Relaxed structures from a DFT study of an adlayer of CH on Al-terminated θ-CuAl2(001)

They can include metastable forms and reference structures, such as a clean host or a free molecule. Learned potentials proposed many of the starting structures, and made any amorphous part.

A slab (Al64C12Cu24H12), relaxed in rev-vdW-DF2 with the first 48 atoms held:
112
Lattice="12.0884 0 0 0 12.0884 0 0 0 22.5" pbc="T T F"
Al 3.979 0.957 6
Al 10.023 0.957 6
Al 0.957 2.065 6
Al 7.001 2.065 6
Al 5.088 3.979 6
Al 11.132 3.979 6
Al 2.065 5.088 6
Al 8.11 5.088 6
Al 3.979 7.001 6
Al 10.023 7.001 6
Al 0.957 8.11 6
Al 7.001 8.11 6
Al 5.088 10.023 6
Al 11.132 10.023 6
Al 2.065 11.132 6
Al 8.11 11.132 6
Cu 0 0 7.218
Cu 6.044 0 7.218
Cu 3.022 3.022 7.218
Cu 9.066 3.022 7.218
Cu 0 6.044 7.218
Cu 6.044 6.044 7.218
Cu 3.022 9.066 7.218
Cu 9.066 9.066 7.218
Al 2.065 0.957 8.435
Al 8.11 0.957 8.435
Al 5.088 2.065 8.435
Al 11.132 2.065 8.435
Al 0.957 3.979 8.435
Al 7.001 3.979 8.435
Al 3.979 5.088 8.435
Al 10.023 5.088 8.435
Al 2.065 7.001 8.435
Al 8.11 7.001 8.435
Al 5.088 8.11 8.435
Al 11.132 8.11 8.435
Al 0.957 10.023 8.435
Al 7.001 10.023 8.435
Al 3.979 11.132 8.435
Al 10.023 11.132 8.435
Cu 0 0 9.653
Cu 6.044 0 9.653
Cu 3.022 3.022 9.653
Cu 9.066 3.022 9.653
Cu 0 6.044 9.653
Cu 6.044 6.044 9.653
Cu 3.022 9.066 9.653
Cu 9.066 9.066 9.653
Al 5.122 3.912 10.836
Al 11.165 3.912 10.836
Al 3.909 6.984 10.77
Al 9.952 6.983 10.77
Al 0.885 8.128 10.769
Al 6.929 8.127 10.769
Al 2.099 11.198 10.837
Al 8.143 11.198 10.837
Al 4.106 1.024 10.916
Al 10.151 1.024 10.916
Al 1.084 1.998 10.917
Al 7.128 1.998 10.917
Al 1.983 4.986 10.893
Al 8.027 4.985 10.894
Al 5.003 10.126 10.895
Al 11.047 10.126 10.895
Cu 3.119 3.026 12.085
Cu 9.163 3.026 12.085
Cu 5.999 5.974 12.068
Cu 12.043 5.974 12.068
Cu 2.976 9.135 12.068
Cu 9.02 9.135 12.068
Cu 0.096 12.083 12.085
Cu 6.141 12.083 12.085
Al 3.852 5.262 13.19
Al 9.896 5.263 13.189
Al 0.829 9.846 13.191
Al 6.874 9.846 13.191
Al 1.277 3.968 13.592
Al 7.323 3.968 13.595
Al 4.301 11.14 13.595
Al 10.345 11.14 13.595
Al 1.654 1.2 13.676
Al 7.698 1.2 13.675
Al 4.675 1.82 13.675
Al 10.719 1.819 13.675
C 5.387 6.487 13.955
C 11.431 6.487 13.954
Al 1.335 6.928 14.037
Al 7.379 6.929 14.038
Al 4.356 8.18 14.037
Al 10.401 8.18 14.037
C 2.364 8.622 13.955
C 8.409 8.622 13.955
C 3.339 0.531 14.441
C 9.382 0.531 14.441
C 0.316 2.488 14.441
C 6.36 2.489 14.441
C 2.368 5.342 14.462
C 8.414 5.343 14.463
C 5.391 9.765 14.464
C 11.435 9.765 14.464
H 5.429 5.799 14.83
H 11.473 5.799 14.829
H 2.407 9.31 14.83
H 8.451 9.31 14.83
H 3.32 0.385 15.539
H 9.363 0.384 15.538
H 0.297 2.636 15.537
H 6.34 2.634 15.538
H 2.678 5.245 15.519
H 8.725 5.248 15.52
H 5.7 9.859 15.521
H 11.744 9.86 15.521

A slab (Al64C12Cu24H12), relaxed in rev-vdW-DF2 with the first 48 atoms held:
112
Lattice="12.0884 0 0 0 12.0884 0 0 0 22.5" pbc="T T F"
Al 3.979 0.957 6
Al 10.023 0.957 6
Al 0.957 2.065 6
Al 7.001 2.065 6
Al 5.088 3.979 6
Al 11.132 3.979 6
Al 2.065 5.088 6
Al 8.11 5.088 6
Al 3.979 7.001 6
Al 10.023 7.001 6
Al 0.957 8.11 6
Al 7.001 8.11 6
Al 5.088 10.023 6
Al 11.132 10.023 6
Al 2.065 11.132 6
Al 8.11 11.132 6
Cu 0 0 7.218
Cu 6.044 0 7.218
Cu 3.022 3.022 7.218
Cu 9.066 3.022 7.218
Cu 0 6.044 7.218
Cu 6.044 6.044 7.218
Cu 3.022 9.066 7.218
Cu 9.066 9.066 7.218
Al 2.065 0.957 8.435
Al 8.11 0.957 8.435
Al 5.088 2.065 8.435
Al 11.132 2.065 8.435
Al 0.957 3.979 8.435
Al 7.001 3.979 8.435
Al 3.979 5.088 8.435
Al 10.023 5.088 8.435
Al 2.065 7.001 8.435
Al 8.11 7.001 8.435
Al 5.088 8.11 8.435
Al 11.132 8.11 8.435
Al 0.957 10.023 8.435
Al 7.001 10.023 8.435
Al 3.979 11.132 8.435
Al 10.023 11.132 8.435
Cu 0 0 9.653
Cu 6.044 0 9.653
Cu 3.022 3.022 9.653
Cu 9.066 3.022 9.653
Cu 0 6.044 9.653
Cu 6.044 6.044 9.653
Cu 3.022 9.066 9.653
Cu 9.066 9.066 9.653
Al 0.902 2.071 10.743
Al 2.136 11.21 10.728
Al 10.027 0.999 10.825
Al 6.949 2.109 10.786
Al 2.157 5.125 10.777
Al 8.143 5.136 10.755
Al 0.924 8.156 10.795
Al 6.925 8.161 10.759
Al 8.125 11.12 10.821
Al 11.074 4.071 10.85
Al 10.15 7.004 10.939
Al 4.058 7.136 10.925
Al 11.052 10.034 10.853
Al 4.125 1.037 10.996
Al 4.979 4.005 10.972
Al 4.993 10.164 11.004
Cu 9.073 3.075 12.024
Cu 0.153 6.016 12.048
Cu 11.987 12.04 11.999
Cu 2.864 2.953 12.082
Cu 6.081 5.998 12.07
Cu 9.068 8.92 12.054
Cu 2.86 9.179 12.083
Cu 6.278 0.039 12.164
Al 0.736 3.744 13.016
Al 2.162 6.902 13.052
Al 8.304 1.038 13.292
Al 0.925 10.102 13.286
Al 2.356 0.933 13.425
Al 6.743 9.884 13.375
C 0.694 0.033 13.801
Al 6.829 4.133 13.843
Al 3.877 4.368 13.816
Al 11.256 7.376 13.831
Al 5.091 1.429 13.862
C 8.488 3.124 13.9
Al 8.351 7.09 13.926
C 8.446 9.118 13.926
Al 4.013 10.478 13.855
C 6.651 6.148 13.972
Al 4.943 7.336 13.981
Al 10.105 10.348 13.955
Al 11.223 1.256 14.137
Al 10.129 4.303 14.175
C 9.636 0.121 14.439
C 3.375 6.186 14.396
C 11.688 9.194 14.402
C 11.682 3.137 14.487
C 5.278 9.183 14.504
C 3.777 0.188 14.553
C 5.263 3.227 14.583
C 9.939 6.189 14.64
H 8.735 2.574 14.833
H 0.484 11.675 14.797
H 6.192 5.915 14.964
H 8.765 9.056 14.994
H 0.129 3.276 15.447
H 3.01 6.253 15.438
H 9.217 0.153 15.469
H 11.975 9.244 15.473
H 5.645 9.261 15.548
H 3.48 0.231 15.618
H 5.357 3.217 15.688
H 9.881 6.304 15.745

A slab (Al64C12Cu24H12), relaxed in rev-vdW-DF2 with the first 48 atoms held:
112
Lattice="12.0884 0 0 0 12.0884 0 0 0 22.5" pbc="T T F"
Al 3.979 0.957 6
Al 10.023 0.957 6
Al 0.957 2.065 6
Al 7.001 2.065 6
Al 5.088 3.979 6
Al 11.132 3.979 6
Al 2.065 5.088 6
Al 8.11 5.088 6
Al 3.979 7.001 6
Al 10.023 7.001 6
Al 0.957 8.11 6
Al 7.001 8.11 6
Al 5.088 10.023 6
Al 11.132 10.023 6
Al 2.065 11.132 6
Al 8.11 11.132 6
Cu 0 0 7.218
Cu 6.044 0 7.218
Cu 3.022 3.022 7.218
Cu 9.066 3.022 7.218
Cu 0 6.044 7.218
Cu 6.044 6.044 7.218
Cu 3.022 9.066 7.218
Cu 9.066 9.066 7.218
Al 2.065 0.957 8.435
Al 8.11 0.957 8.435
Al 5.088 2.065 8.435
Al 11.132 2.065 8.435
Al 0.957 3.979 8.435
Al 7.001 3.979 8.435
Al 3.979 5.088 8.435
Al 10.023 5.088 8.435
Al 2.065 7.001 8.435
Al 8.11 7.001 8.435
Al 5.088 8.11 8.435
Al 11.132 8.11 8.435
Al 0.957 10.023 8.435
Al 7.001 10.023 8.435
Al 3.979 11.132 8.435
Al 10.023 11.132 8.435
Cu 0 0 9.653
Cu 6.044 0 9.653
Cu 3.022 3.022 9.653
Cu 9.066 3.022 9.653
Cu 0 6.044 9.653
Cu 6.044 6.044 9.653
Cu 3.022 9.066 9.653
Cu 9.066 9.066 9.653
Al 3.943 0.911 10.809
Al 9.987 0.911 10.809
Al 5.108 3.973 10.842
Al 11.152 3.973 10.842
Al 3.959 7.014 10.768
Al 10.004 7.014 10.768
Al 0.899 8.162 10.763
Al 6.944 8.162 10.763
Al 1.04 2.027 10.876
Al 7.084 2.027 10.876
Al 2.056 4.998 10.898
Al 8.1 4.998 10.899
Al 4.995 10.118 10.948
Al 11.039 10.118 10.948
Al 1.968 11.102 10.91
Al 8.012 11.102 10.91
Cu 6.013 0.088 12.059
Cu 12.058 0.088 12.059
Cu 3.105 2.984 12.085
Cu 9.149 2.984 12.085
Cu 0.12 6.052 12.06
Cu 6.164 6.052 12.06
Cu 2.95 9.088 12.094
Cu 8.994 9.088 12.094
Al 5.122 2.159 13.126
Al 11.166 2.159 13.126
Al 4.064 5.459 13.178
Al 10.108 5.459 13.178
Al 1.756 1.331 13.654
Al 7.8 1.331 13.654
Al 1.508 4.094 13.662
Al 7.552 4.094 13.662
Al 4.417 11.34 13.749
Al 10.462 11.34 13.749
C 5.641 6.678 13.925
C 11.685 6.678 13.925
Al 4.696 8.422 13.942
Al 10.741 8.422 13.941
Al 1.435 10.406 13.855
Al 7.479 10.406 13.855
Al 1.592 7.044 14.021
Al 7.636 7.044 14.021
C 2.659 8.675 14.027
C 8.703 8.675 14.026
C 0.449 2.653 14.415
C 6.493 2.653 14.415
C 2.661 11.894 14.437
C 8.706 11.894 14.437
C 2.618 5.447 14.47
C 8.662 5.447 14.47
C 5.657 10.032 14.533
C 11.701 10.032 14.533
H 5.627 6.032 14.832
H 11.671 6.032 14.832
H 2.838 9.243 14.968
H 8.883 9.243 14.968
H 0.217 2.725 15.489
H 6.261 2.725 15.489
H 2.95 5.418 15.522
H 8.995 5.417 15.522
H 2.707 11.982 15.543
H 8.751 11.982 15.543
H 5.672 10.013 15.647
H 11.716 10.013 15.647

A slab (Al64C12Cu24H12), relaxed in rev-vdW-DF2 with the first 48 atoms held:
112
Lattice="12.0884 0 0 0 12.0884 0 0 0 22.5" pbc="T T F"
Al 3.979 0.957 6
Al 10.023 0.957 6
Al 0.957 2.065 6
Al 7.001 2.065 6
Al 5.088 3.979 6
Al 11.132 3.979 6
Al 2.065 5.088 6
Al 8.11 5.088 6
Al 3.979 7.001 6
Al 10.023 7.001 6
Al 0.957 8.11 6
Al 7.001 8.11 6
Al 5.088 10.023 6
Al 11.132 10.023 6
Al 2.065 11.132 6
Al 8.11 11.132 6
Cu 0 0 7.218
Cu 6.044 0 7.218
Cu 3.022 3.022 7.218
Cu 9.066 3.022 7.218
Cu 0 6.044 7.218
Cu 6.044 6.044 7.218
Cu 3.022 9.066 7.218
Cu 9.066 9.066 7.218
Al 2.065 0.957 8.435
Al 8.11 0.957 8.435
Al 5.088 2.065 8.435
Al 11.132 2.065 8.435
Al 0.957 3.979 8.435
Al 7.001 3.979 8.435
Al 3.979 5.088 8.435
Al 10.023 5.088 8.435
Al 2.065 7.001 8.435
Al 8.11 7.001 8.435
Al 5.088 8.11 8.435
Al 11.132 8.11 8.435
Al 0.957 10.023 8.435
Al 7.001 10.023 8.435
Al 3.979 11.132 8.435
Al 10.023 11.132 8.435
Cu 0 0 9.653
Cu 6.044 0 9.653
Cu 3.022 3.022 9.653
Cu 9.066 3.022 9.653
Cu 0 6.044 9.653
Cu 6.044 6.044 9.653
Cu 3.022 9.066 9.653
Cu 9.066 9.066 9.653
Al 10.024 0.91 10.836
Al 5.128 3.94 10.837
Al 11.143 3.944 10.841
Al 3.953 7.016 10.775
Al 9.967 6.987 10.768
Al 0.906 8.148 10.779
Al 6.937 8.134 10.77
Al 4.043 1.018 10.877
Al 1.062 2.028 10.894
Al 7.1 2.007 10.892
Al 2.03 5.016 10.894
Al 8.055 4.973 10.897
Al 5.041 10.125 10.927
Al 11.025 10.108 10.919
Al 8.037 11.109 10.888
Al 2.065 11.187 10.853
Cu 6.051 0.069 12.045
Cu 0.047 0.034 12.096
Cu 9.125 2.961 12.102
Cu 3.138 3.054 12.076
Cu 0.04 6.022 12.069
Cu 6.079 6.006 12.058
Cu 3.038 9.148 12.072
Cu 8.954 9.081 12.094
Al 11.141 2.106 13.145
Al 3.971 5.347 13.187
Al 10.002 5.344 13.178
Al 0.976 9.977 13.252
Al 7.371 4.015 13.61
Al 10.295 11.238 13.644
Al 7.606 1.25 13.667
Al 1.77 1.256 13.652
Al 4.69 1.857 13.665
Al 1.468 4.042 13.661
Al 4.457 11.194 13.652
C 5.511 6.584 13.931
Al 7.363 10.332 13.862
C 11.571 6.569 13.953
Al 1.476 7.011 14.033
Al 7.506 6.959 14.018
Al 4.553 8.321 14.004
Al 10.564 8.269 13.996
C 8.569 8.59 14.007
C 2.509 8.707 13.986
C 0.453 2.56 14.417
C 6.333 2.597 14.444
C 8.522 5.347 14.441
C 11.527 9.911 14.447
C 8.589 11.836 14.425
C 3.392 0.53 14.456
C 2.522 5.441 14.489
C 5.571 9.886 14.572
H 5.523 5.921 14.827
H 11.591 5.896 14.839
H 2.553 9.39 14.863
H 8.742 9.16 14.951
H 0.24 2.647 15.494
H 6.301 2.724 15.542
H 8.83 5.27 15.499
H 2.854 5.406 15.541
H 11.786 9.963 15.523
H 8.716 11.923 15.524
H 3.337 0.412 15.554
H 5.565 9.965 15.68

A slab (Al64C13Cu24H13), relaxed in rev-vdW-DF2 with the first 48 atoms held:
114
Lattice="12.0884 0 0 0 12.0884 0 0 0 22.5" pbc="T T F"
Al 3.979 0.957 6
Al 10.023 0.957 6
Al 0.957 2.065 6
Al 7.001 2.065 6
Al 5.088 3.979 6
Al 11.132 3.979 6
Al 2.065 5.088 6
Al 8.11 5.088 6
Al 3.979 7.001 6
Al 10.023 7.001 6
Al 0.957 8.11 6
Al 7.001 8.11 6
Al 5.088 10.023 6
Al 11.132 10.023 6
Al 2.065 11.132 6
Al 8.11 11.132 6
Cu 0 0 7.218
Cu 6.044 0 7.218
Cu 3.022 3.022 7.218
Cu 9.066 3.022 7.218
Cu 0 6.044 7.218
Cu 6.044 6.044 7.218
Cu 3.022 9.066 7.218
Cu 9.066 9.066 7.218
Al 2.065 0.957 8.435
Al 8.11 0.957 8.435
Al 5.088 2.065 8.435
Al 11.132 2.065 8.435
Al 0.957 3.979 8.435
Al 7.001 3.979 8.435
Al 3.979 5.088 8.435
Al 10.023 5.088 8.435
Al 2.065 7.001 8.435
Al 8.11 7.001 8.435
Al 5.088 8.11 8.435
Al 11.132 8.11 8.435
Al 0.957 10.023 8.435
Al 7.001 10.023 8.435
Al 3.979 11.132 8.435
Al 10.023 11.132 8.435
Cu 0 0 9.653
Cu 6.044 0 9.653
Cu 3.022 3.022 9.653
Cu 9.066 3.022 9.653
Cu 0 6.044 9.653
Cu 6.044 6.044 9.653
Cu 3.022 9.066 9.653
Cu 9.066 9.066 9.653
Al 0.92 2.08 10.729
Al 8.159 5.144 10.747
Al 6.91 8.177 10.741
Al 10.018 0.991 10.819
Al 6.972 2.069 10.769
Al 2.157 5.127 10.754
Al 0.89 8.159 10.803
Al 8.112 11.12 10.82
Al 2.104 11.206 10.753
Al 5.081 4 10.878
Al 11.122 4.043 10.867
Al 10.156 6.997 10.949
Al 4.062 7.16 10.919
Al 11.038 10.08 10.874
Al 4.115 0.964 10.951
Al 4.962 10.159 11.002
Cu 12.021 0.043 12.021
Cu 3.057 2.905 12.035
Cu 9.092 3.062 12.027
Cu 6.075 6.041 12.047
Cu 9.04 8.915 12.045
Cu 6.231 0.027 12.149
Cu 0.145 5.981 12.069
Cu 2.804 9.182 12.086
Al 2.188 6.863 13.017
Al 8.233 1.02 13.24
Al 0.838 10.121 13.264
Al 0.418 3.85 13.361
Al 6.667 9.905 13.377
Al 2.189 1.069 13.691
Al 6.67 4.133 13.657
Al 5.022 1.435 13.841
C 2.162 3.114 13.79
C 8.329 3.142 13.829
Al 11.159 7.345 13.812
C 0.55 0.075 13.882
C 8.361 9.108 13.901
Al 10.02 10.335 13.945
Al 3.927 10.493 13.861
C 6.554 6.172 13.96
Al 8.25 7.106 13.964
Al 4.91 7.361 14.077
Al 3.688 4.342 14.178
Al 11.05 1.242 14.287
C 9.484 0.078 14.448
Al 9.844 4.306 14.422
C 11.607 9.177 14.369
C 3.333 6.25 14.47
C 5.213 9.229 14.526
C 3.708 0.195 14.552
C 5.232 3.229 14.598
C 9.824 6.229 14.716
H 8.416 2.539 14.763
C 11.315 3.12 14.756
H 0.367 11.579 14.808
H 2.344 2.812 14.856
H 6.192 5.761 14.931
H 8.691 9.091 14.969
H 8.994 0.08 15.445
H 2.852 6.454 15.447
H 11.901 9.225 15.439
H 3.544 0.218 15.648
H 11.985 3.257 15.627
H 5.581 9.351 15.565
H 5.573 3.194 15.654
H 9.821 6.454 15.805

A slab (Al64C13Cu24H13), relaxed in rev-vdW-DF2 with the first 48 atoms held:
114
Lattice="12.0884 0 0 0 12.0884 0 0 0 22.5" pbc="T T F"
Al 3.979 0.957 6
Al 10.023 0.957 6
Al 0.957 2.065 6
Al 7.001 2.065 6
Al 5.088 3.979 6
Al 11.132 3.979 6
Al 2.065 5.088 6
Al 8.11 5.088 6
Al 3.979 7.001 6
Al 10.023 7.001 6
Al 0.957 8.11 6
Al 7.001 8.11 6
Al 5.088 10.023 6
Al 11.132 10.023 6
Al 2.065 11.132 6
Al 8.11 11.132 6
Cu 0 0 7.218
Cu 6.044 0 7.218
Cu 3.022 3.022 7.218
Cu 9.066 3.022 7.218
Cu 0 6.044 7.218
Cu 6.044 6.044 7.218
Cu 3.022 9.066 7.218
Cu 9.066 9.066 7.218
Al 2.065 0.957 8.435
Al 8.11 0.957 8.435
Al 5.088 2.065 8.435
Al 11.132 2.065 8.435
Al 0.957 3.979 8.435
Al 7.001 3.979 8.435
Al 3.979 5.088 8.435
Al 10.023 5.088 8.435
Al 2.065 7.001 8.435
Al 8.11 7.001 8.435
Al 5.088 8.11 8.435
Al 11.132 8.11 8.435
Al 0.957 10.023 8.435
Al 7.001 10.023 8.435
Al 3.979 11.132 8.435
Al 10.023 11.132 8.435
Cu 0 0 9.653
Cu 6.044 0 9.653
Cu 3.022 3.022 9.653
Cu 9.066 3.022 9.653
Cu 0 6.044 9.653
Cu 6.044 6.044 9.653
Cu 3.022 9.066 9.653
Cu 9.066 9.066 9.653
Al 3.932 7.011 10.745
Al 9.99 6.981 10.671
Al 6.927 8.178 10.729
Al 11.116 9.974 10.734
Al 3.987 0.949 10.832
Al 10.047 0.953 10.833
Al 7.083 2.037 10.85
Al 11.254 3.94 10.811
Al 5.118 3.995 10.816
Al 0.948 8.101 10.782
Al 2.04 11.146 10.81
Al 2.055 4.996 10.893
Al 8.048 5.05 10.897
Al 8.034 11.121 10.893
Al 1.086 1.943 10.967
Al 5.024 10.134 10.979
Cu 9.192 3.166 12.022
Cu 6.086 6.111 12.034
Cu 8.98 9.036 12.023
Cu 6.04 0.087 12.076
Cu 3.177 3.023 12.095
Cu 0.104 5.991 12.086
Cu 2.975 9.109 12.06
Cu 12.012 12.042 12.164
Al 5.329 2.247 13.075
Al 3.999 5.49 13.172
Al 10.001 5.962 13.152
Al 9.816 11.367 13.203
Al 11.199 2.122 13.307
Al 10.963 8.801 13.4
Al 1.438 4.181 13.61
Al 1.581 10.565 13.641
Al 1.979 1.485 13.7
C 11.655 7.01 13.843
C 11.659 10.633 13.798
Al 4.521 11.434 13.826
Al 7.812 4.08 13.937
C 5.529 6.748 13.877
Al 7.505 7.197 13.902
C 8.58 8.841 13.932
C 9.448 2.741 13.957
Al 1.562 7.135 13.953
Al 4.593 8.483 13.963
C 2.553 8.792 13.995
Al 7.35 10.359 14.276
C 0.599 2.65 14.445
C 2.741 11.97 14.421
Al 7.991 1.528 14.486
C 2.534 5.533 14.452
C 8.616 5.734 14.486
C 6.46 2.787 14.564
H 9.857 3.515 14.635
C 8.566 11.819 14.66
H 5.614 6.139 14.804
H 11.537 6.527 14.839
H 9.265 8.784 14.816
C 5.501 10.023 14.754
H 11.624 11.072 14.822
H 2.817 9.3 14.95
H 0.357 2.731 15.517
H 5.913 3.017 15.492
H 2.852 5.485 15.508
H 8.996 5.838 15.518
H 2.694 11.956 15.529
H 9.132 11.655 15.602
H 5.351 10.004 15.855

A slab (Al64C13Cu24H13), relaxed in rev-vdW-DF2 with the first 48 atoms held:
114
Lattice="12.0884 0 0 0 12.0884 0 0 0 22.5" pbc="T T F"
Al 3.979 0.957 6
Al 10.023 0.957 6
Al 0.957 2.065 6
Al 7.001 2.065 6
Al 5.088 3.979 6
Al 11.132 3.979 6
Al 2.065 5.088 6
Al 8.11 5.088 6
Al 3.979 7.001 6
Al 10.023 7.001 6
Al 0.957 8.11 6
Al 7.001 8.11 6
Al 5.088 10.023 6
Al 11.132 10.023 6
Al 2.065 11.132 6
Al 8.11 11.132 6
Cu 0 0 7.218
Cu 6.044 0 7.218
Cu 3.022 3.022 7.218
Cu 9.066 3.022 7.218
Cu 0 6.044 7.218
Cu 6.044 6.044 7.218
Cu 3.022 9.066 7.218
Cu 9.066 9.066 7.218
Al 2.065 0.957 8.435
Al 8.11 0.957 8.435
Al 5.088 2.065 8.435
Al 11.132 2.065 8.435
Al 0.957 3.979 8.435
Al 7.001 3.979 8.435
Al 3.979 5.088 8.435
Al 10.023 5.088 8.435
Al 2.065 7.001 8.435
Al 8.11 7.001 8.435
Al 5.088 8.11 8.435
Al 11.132 8.11 8.435
Al 0.957 10.023 8.435
Al 7.001 10.023 8.435
Al 3.979 11.132 8.435
Al 10.023 11.132 8.435
Cu 0 0 9.653
Cu 6.044 0 9.653
Cu 3.022 3.022 9.653
Cu 9.066 3.022 9.653
Cu 0 6.044 9.653
Cu 6.044 6.044 9.653
Cu 3.022 9.066 9.653
Cu 9.066 9.066 9.653
Al 0.877 2.108 10.721
Al 6.969 2.071 10.746
Al 2.177 5.15 10.738
Al 8.227 5.175 10.733
Al 2.051 11.123 10.746
Al 3.958 0.935 10.818
Al 9.984 0.967 10.84
Al 6.989 8.145 10.814
Al 0.924 8.174 10.834
Al 8.105 11.109 10.775
Al 5.076 3.976 10.853
Al 11.089 4.088 10.92
Al 4.111 7.16 10.905
Al 4.992 10.074 10.91
Al 11.01 10.067 10.931
Al 10.179 7.131 11.033
Cu 5.984 0.018 12.042
Cu 12.019 0.015 12.034
Cu 3.063 2.927 12.015
Cu 9.027 3.002 12.043
Cu 6.076 5.943 12.025
Cu 0.217 6.029 12.077
Cu 2.916 9.161 12.106
Cu 8.926 9.098 12.156
Al 2.332 6.831 13.03
Al 0.623 3.885 13.306
Al 1.048 10.148 13.309
Al 6.985 10.118 13.292
Al 8.472 6.95 13.435
Al 2.488 1.045 13.572
Al 8.528 1.043 13.558
Al 6.787 4.105 13.726
C 0.81 0.106 13.797
C 6.833 0.138 13.819
C 2.358 3.144 13.818
Al 10.317 10.437 13.804
Al 4.189 10.482 13.844
C 8.486 3.17 13.913
C 6.747 6.151 13.87
Al 11.304 7.401 13.859
Al 5.123 7.381 14.006
Al 3.847 4.346 14.305
Al 5.311 1.32 14.402
Al 11.376 1.274 14.382
Al 10.023 4.342 14.374
C 5.597 9.234 14.399
C 11.774 9.213 14.391
C 3.534 6.288 14.48
C 9.871 0.081 14.622
C 9.909 6.28 14.614
C 3.813 0.126 14.672
C 11.526 3.191 14.732
H 2.346 2.672 14.831
C 5.382 3.243 14.782
H 0.645 11.661 14.764
H 6.694 11.656 14.768
H 8.524 2.613 14.882
H 6.492 5.919 14.93
H 3.063 6.541 15.451
H 11.985 9.305 15.476
H 5.867 9.351 15.47
H 9.37 0.011 15.608
H 0.094 3.418 15.596
H 9.583 6.529 15.647
H 3.305 0.069 15.655
H 5.803 3.421 15.797

A slab (Al64C13Cu24H13), relaxed in rev-vdW-DF2 with the first 48 atoms held:
114
Lattice="12.0884 0 0 0 12.0884 0 0 0 22.5" pbc="T T F"
Al 3.979 0.957 6
Al 10.023 0.957 6
Al 0.957 2.065 6
Al 7.001 2.065 6
Al 5.088 3.979 6
Al 11.132 3.979 6
Al 2.065 5.088 6
Al 8.11 5.088 6
Al 3.979 7.001 6
Al 10.023 7.001 6
Al 0.957 8.11 6
Al 7.001 8.11 6
Al 5.088 10.023 6
Al 11.132 10.023 6
Al 2.065 11.132 6
Al 8.11 11.132 6
Cu 0 0 7.218
Cu 6.044 0 7.218
Cu 3.022 3.022 7.218
Cu 9.066 3.022 7.218
Cu 0 6.044 7.218
Cu 6.044 6.044 7.218
Cu 3.022 9.066 7.218
Cu 9.066 9.066 7.218
Al 2.065 0.957 8.435
Al 8.11 0.957 8.435
Al 5.088 2.065 8.435
Al 11.132 2.065 8.435
Al 0.957 3.979 8.435
Al 7.001 3.979 8.435
Al 3.979 5.088 8.435
Al 10.023 5.088 8.435
Al 2.065 7.001 8.435
Al 8.11 7.001 8.435
Al 5.088 8.11 8.435
Al 11.132 8.11 8.435
Al 0.957 10.023 8.435
Al 7.001 10.023 8.435
Al 3.979 11.132 8.435
Al 10.023 11.132 8.435
Cu 0 0 9.653
Cu 6.044 0 9.653
Cu 3.022 3.022 9.653
Cu 9.066 3.022 9.653
Cu 0 6.044 9.653
Cu 6.044 6.044 9.653
Cu 3.022 9.066 9.653
Cu 9.066 9.066 9.653
Al 2.131 5.118 10.73
Al 2.14 11.177 10.73
Al 8.177 11.152 10.732
Al 0.948 2.113 10.809
Al 6.993 2.109 10.829
Al 8.14 5.077 10.754
Al 0.94 8.137 10.819
Al 6.936 8.171 10.751
Al 4.047 1.065 10.914
Al 10.049 1.071 10.901
Al 5.004 4.022 10.918
Al 11.034 3.998 10.913
Al 10.033 7.033 10.858
Al 4.014 7.12 10.908
Al 11.077 10.045 10.86
Al 4.974 10.056 10.952
Cu 12.049 5.993 12.023
Cu 6.059 6.053 12.023
Cu 6.098 11.996 12.034
Cu 12.032 12.061 12.013
Cu 2.949 3.08 12.106
Cu 8.995 3.06 12.147
Cu 9.001 9.033 12.051
Cu 2.899 9.124 12.108
Al 1.089 4.038 13.31
Al 7.158 4.117 13.342
Al 0.982 10.088 13.256
Al 8.772 0.856 13.418
Al 2.591 0.957 13.373
Al 2.631 6.961 13.371
Al 8.7 7.079 13.581
C 0.914 0.051 13.729
C 0.952 6.076 13.739
Al 7.04 10.141 13.675
C 7.022 0.095 13.792
Al 4.322 4.395 13.796
Al 10.386 4.378 13.842
C 6.995 6.167 13.779
Al 4.179 10.463 13.821
C 8.728 9.208 13.986
Al 5.466 1.332 14.133
Al 5.418 7.356 14.226
Al 11.547 1.294 14.301
Al 11.572 7.312 14.295
C 5.772 3.224 14.436
Al 10.307 10.334 14.379
C 11.835 3.197 14.489
C 3.938 0.202 14.555
C 3.937 6.161 14.588
C 10.051 6.15 14.641
C 11.912 9.212 14.591
C 5.517 9.263 14.565
H 0.793 11.682 14.738
C 10.048 0.166 14.756
H 0.78 5.636 14.75
H 6.757 5.719 14.774
H 8.588 8.614 14.921
H 6.783 11.912 14.854
H 5.982 3.429 15.507
H 12.069 3.468 15.54
H 3.505 0.206 15.575
H 3.437 6.136 15.575
H 9.585 6.121 15.648
H 0.349 9.381 15.555
H 5.683 9.452 15.649
H 9.448 0.325 15.676
